Relaxed structures: Fm-3m NiSi2(111) on Cmcm Ca3VN3(010)

7 cells of NiSi2(111) on 2 of Ca3VN3(010), with [12-3] along [101]; the film is strained by +0.4% and −2.4% in the plane and +0.9% along its normal. The learned potential PET-MAD placed the film on the substrate, for up to three pairs of terminations. DFT then relaxed up to 6 Å on each side of the interface, with the rest of the substrate held and the rest of the film rigid, and the same atoms of each slab alone.

The interface (60 Ca, 60 N, 28 Ni, 56 Si and 20 V atoms), relaxed in r2SCAN+rVV10:
224
Lattice="5.0464 8.4955 0 -5.0464 8.4955 0 0 0 50.4" pbc="T T F"
Ca 1.262 4.247 6.88
Ca 1.262 12.742 6.88
N -1.269 4.245 7.232
Ca -1.259 6.57 7.165
Ca 3.787 6.57 7.165
Ca -1.262 10.415 7.165
Ca 3.784 10.415 7.165
N -1.269 12.74 7.232
N -3.795 6.802 7.25
N 1.251 6.802 7.25
N -3.791 10.178 7.252
N 1.256 10.178 7.252
V -3.781 8.492 7.899
V 1.265 8.492 7.899
V -1.259 4.245 9.021
V -1.259 12.74 9.021
N -1.263 2.587 9.729
N -1.264 5.906 9.725
N -3.785 8.493 9.706
N 1.261 8.493 9.706
N -1.263 11.082 9.729
N -1.264 14.401 9.725
Ca 1.263 2.417 9.797
Ca 1.26 6.073 9.796
Ca 1.263 10.913 9.797
Ca 1.26 14.568 9.796
Ca -1.26 8.493 9.89
Ca 3.786 8.493 9.89
Ca -3.785 8.495 12.099
Ca 1.262 8.495 12.099
Ca -1.262 2.432 12.173
Ca -1.262 6.063 12.173
Ca -1.262 10.928 12.173
Ca -1.262 14.559 12.173
N 1.262 2.605 12.264
N 1.262 5.891 12.264
N -1.262 8.495 12.291
N 3.785 8.495 12.291
N 1.262 11.1 12.264
N 1.262 14.386 12.264
V 1.262 4.248 13.015
V 1.262 12.743 13.015
V -1.262 8.495 14.104
V 3.785 8.495 14.104
N 1.262 4.248 14.828
N 1.262 12.743 14.828
Ca -3.785 6.68 14.947
Ca 1.262 6.68 14.947
N -1.262 6.852 14.855
N 3.785 6.852 14.855
N -1.262 10.139 14.855
N 3.785 10.139 14.855
Ca -3.785 10.311 14.947
Ca 1.262 10.311 14.947
Ca -1.262 4.248 15.021
Ca -1.262 12.743 15.021
Ca 1.262 4.248 17.258
Ca -1.262 6.68 17.332
Ca 3.785 6.68 17.332
Ca -1.262 10.311 17.332
Ca 3.785 10.311 17.332
Ca 1.262 12.743 17.258
N -3.785 6.852 17.423
N 1.262 6.852 17.423
N -3.785 10.139 17.423
N 1.262 10.139 17.423
N -1.262 4.248 17.45
N -1.262 12.743 17.45
V -3.785 8.495 18.174
V 1.262 8.495 18.174
V -1.262 4.248 19.263
V -1.262 12.743 19.263
N -1.262 2.605 20.014
N -1.262 5.891 20.014
N -3.785 8.495 19.987
N 1.262 8.495 19.987
N -1.262 11.1 20.014
N -1.262 14.386 20.014
Ca 1.262 2.432 20.105
Ca 1.262 6.063 20.105
Ca 1.262 10.928 20.105
Ca 1.262 14.559 20.105
Ca -1.262 8.495 20.179
Ca 3.785 8.495 20.179
Ca -3.785 8.495 22.416
Ca 1.262 8.495 22.416
Ca -1.262 2.432 22.49
Ca -1.262 6.063 22.49
Ca -1.262 10.928 22.49
Ca -1.262 14.559 22.49
N 1.262 2.605 22.582
N 1.262 5.891 22.582
N -1.262 8.495 22.609
N 3.785 8.495 22.609
N 1.262 11.1 22.582
N 1.262 14.386 22.582
V 1.262 4.248 23.333
V 1.262 12.743 23.333
V -1.262 8.495 24.422
V 3.785 8.495 24.422
N 1.262 4.248 25.146
N 1.262 12.743 25.146
N -1.262 6.852 25.173
N 3.785 6.852 25.173
N -1.262 10.139 25.173
N 3.785 10.139 25.173
Ca -1.262 4.248 25.338
Ca -3.785 6.68 25.264
Ca 1.262 6.68 25.264
Ca -3.785 10.311 25.264
Ca 1.262 10.311 25.264
Ca -1.262 12.743 25.338
Ca 1.255 4.197 27.584
N -1.267 4.258 27.636
Ca -1.262 6.701 27.636
Ca 3.796 6.699 27.623
N -3.834 6.8 27.644
N -3.745 10.197 27.649
Ca -1.277 10.296 27.613
Ca 1.263 12.8 27.602
Ca 3.778 10.306 27.652
N 1.323 6.92 27.8
N 1.206 10.101 27.806
N -1.277 12.739 27.996
V -3.797 8.496 28.321
V 1.258 8.509 28.608
V -1.257 4.27 29.426
V -1.261 12.729 29.787
N -1.279 2.543 29.968
N -1.217 5.997 29.951
N -3.782 8.503 30.049
Ca 1.083 2.343 30.397
Ca 1.18 6.107 30.35
Ca 1.4 10.896 30.403
Ca -3.607 6.171 30.469
Ca -1.366 8.463 30.529
N 1.227 8.503 30.515
Ca 3.872 8.528 30.62
N -1.13 14.357 30.639
N -1.411 11.108 30.657
Si 1.239 8.488 32.359
Si -1.032 14.452 32.438
Si -1.517 10.973 32.457
Si 0.522 4.738 32.778
Si 2.036 12.182 32.85
Si -0.136 1.179 32.925
Si -2.342 7.205 32.921
Ni 1.969 6.492 33.401
Ni -0.847 8.914 33.42
Ni 1.365 2.755 33.523
Ni 2.671 10.049 33.473
Ni -0.17 12.553 33.485
Ni 0.48 16.047 33.504
Ni -1.567 5.21 33.682
Si -0.121 6.872 34.202
Si 3.417 8.025 34.217
Si -3.017 9.205 34.216
Si 0.559 10.503 34.195
Si -2.312 12.942 34.151
Si -0.846 3.15 34.255
Si 1.3 14.091 34.304
Si 2 6.447 35.716
Si -0.856 8.874 35.729
Si 1.308 2.777 35.794
Si -4.51 7.624 35.783
Si 2.696 10.052 35.764
Si -0.174 12.506 35.768
Si -1.592 5.218 35.894
Ni -0.857 3.154 36.6
Ni -0.13 6.846 36.595
Ni 3.455 8.039 36.609
Ni -3.019 9.224 36.583
Ni 0.568 10.484 36.601
Ni -2.316 12.914 36.573
Ni 1.295 14.1 36.638
Si -0.114 1.133 37.37
Si 0.599 4.792 37.356
Si -2.277 7.217 37.376
Si 1.318 8.445 37.371
Si -1.576 10.866 37.352
Si 2.043 12.059 37.375
Si -0.855 14.501 37.374
Si -0.844 3.169 38.921
Si -0.123 6.81 38.921
Si 3.481 8.023 38.921
Si -3.007 9.237 38.921
Si 0.598 10.45 38.921
Si -2.286 12.878 38.921
Si 1.319 14.091 38.921
Ni -0.107 1.137 39.693
Ni 0.614 4.778 39.693
Ni -2.27 7.205 39.693
Ni 1.335 8.419 39.693
Ni -1.549 10.846 39.693
Ni 2.056 12.06 39.693
Ni -0.828 14.487 39.693
Si 1.35 2.748 40.506
Si -1.534 5.175 40.506
Si 2.071 6.388 40.506
Si -4.418 7.602 40.506
Si -0.813 8.816 40.506
Si 2.792 10.029 40.506
Si -0.092 12.457 40.506
Si -0.116 1.144 42.058
Si 0.605 4.785 42.058
Si -2.279 7.212 42.058
Si 1.325 8.426 42.058
Si -1.558 10.853 42.058
Si 2.046 12.067 42.058
Si -0.837 14.494 42.058
Ni 1.343 2.752 42.798
Ni -1.541 5.179 42.798
Ni 2.064 6.393 42.798
Ni -4.425 7.606 42.798
Ni -0.82 8.82 42.798
Ni 2.784 10.034 42.798
Ni -0.099 12.461 42.798
Si -0.803 3.149 43.573
Si -0.082 6.79 43.573
Si 3.523 8.004 43.573
Si -2.965 9.218 43.573
Si 0.639 10.431 43.573
Si -2.244 12.858 43.573
Si 1.36 14.072 43.573

The strained slab of Fm-3m NiSi2(111) alone (28 Ni and 56 Si atoms), relaxed in r2SCAN+rVV10:
84
Lattice="5.0464 8.4955 0 -5.0464 8.4955 0 0 0 24" pbc="T T F"
Si -0.206 1.197 6.637
Si 0.515 4.838 6.637
Si -2.369 7.265 6.637
Si 1.236 8.479 6.637
Si -1.648 10.906 6.637
Si 1.957 12.12 6.637
Si -0.927 14.547 6.637
Ni 1.249 2.81 7.357
Ni -1.635 5.237 7.357
Ni 1.97 6.451 7.357
Ni -4.519 7.664 7.357
Ni -0.914 8.878 7.357
Ni 2.691 10.091 7.357
Ni -0.193 12.519 7.357
Si -0.899 3.207 8.079
Si -0.178 6.847 8.079
Si 3.427 8.061 8.079
Si -3.061 9.275 8.079
Si 0.543 10.488 8.079
Si -2.341 12.916 8.079
Si 1.264 14.129 8.079
Si 1.257 2.806 9.642
Si -1.627 5.233 9.642
Si 1.978 6.447 9.642
Si -4.511 7.661 9.642
Si -0.906 8.874 9.642
Si 2.699 10.088 9.642
Si -0.185 12.515 9.642
Ni -0.888 3.201 10.438
Ni -0.167 6.842 10.438
Ni 3.438 8.056 10.438
Ni -3.05 9.269 10.438
Ni 0.554 10.483 10.438
Ni -2.329 12.91 10.438
Ni 1.275 14.124 10.438
Si -0.149 1.167 11.229
Si 0.572 4.808 11.229
Si -2.312 7.235 11.23
Si 1.293 8.449 11.229
Si -1.591 10.876 11.23
Si 2.014 12.09 11.23
Si -0.87 14.517 11.23
Si -0.872 3.19 12.77
Si -0.151 6.831 12.77
Si 3.453 8.044 12.77
Si -3.035 9.258 12.77
Si 0.57 10.472 12.77
Si -2.314 12.899 12.77
Si 1.291 14.113 12.77
Ni -0.135 1.158 13.542
Ni 0.586 4.799 13.542
Ni -2.298 7.226 13.542
Ni 1.307 8.44 13.542
Ni -1.577 10.867 13.542
Ni 2.028 12.081 13.542
Ni -0.856 14.508 13.542
Si 1.322 2.769 14.355
Si -1.562 5.196 14.355
Si 2.043 6.41 14.355
Si -4.446 7.623 14.355
Si -0.841 8.837 14.355
Si 2.764 10.05 14.355
Si -0.12 12.478 14.355
Si -0.144 1.165 15.907
Si 0.577 4.806 15.907
Si -2.307 7.234 15.907
Si 1.297 8.447 15.907
Si -1.586 10.874 15.907
Si 2.018 12.088 15.907
Si -0.865 14.515 15.907
Ni 1.315 2.773 16.648
Ni -1.569 5.2 16.648
Ni 2.036 6.414 16.648
Ni -4.453 7.628 16.648
Ni -0.848 8.841 16.648
Ni 2.756 10.055 16.648
Ni -0.127 12.482 16.648
Si -0.831 3.171 17.422
Si -0.11 6.811 17.422
Si 3.495 8.025 17.422
Si -2.993 9.239 17.422
Si 0.611 10.452 17.422
Si -2.272 12.88 17.422
Si 1.332 14.093 17.422
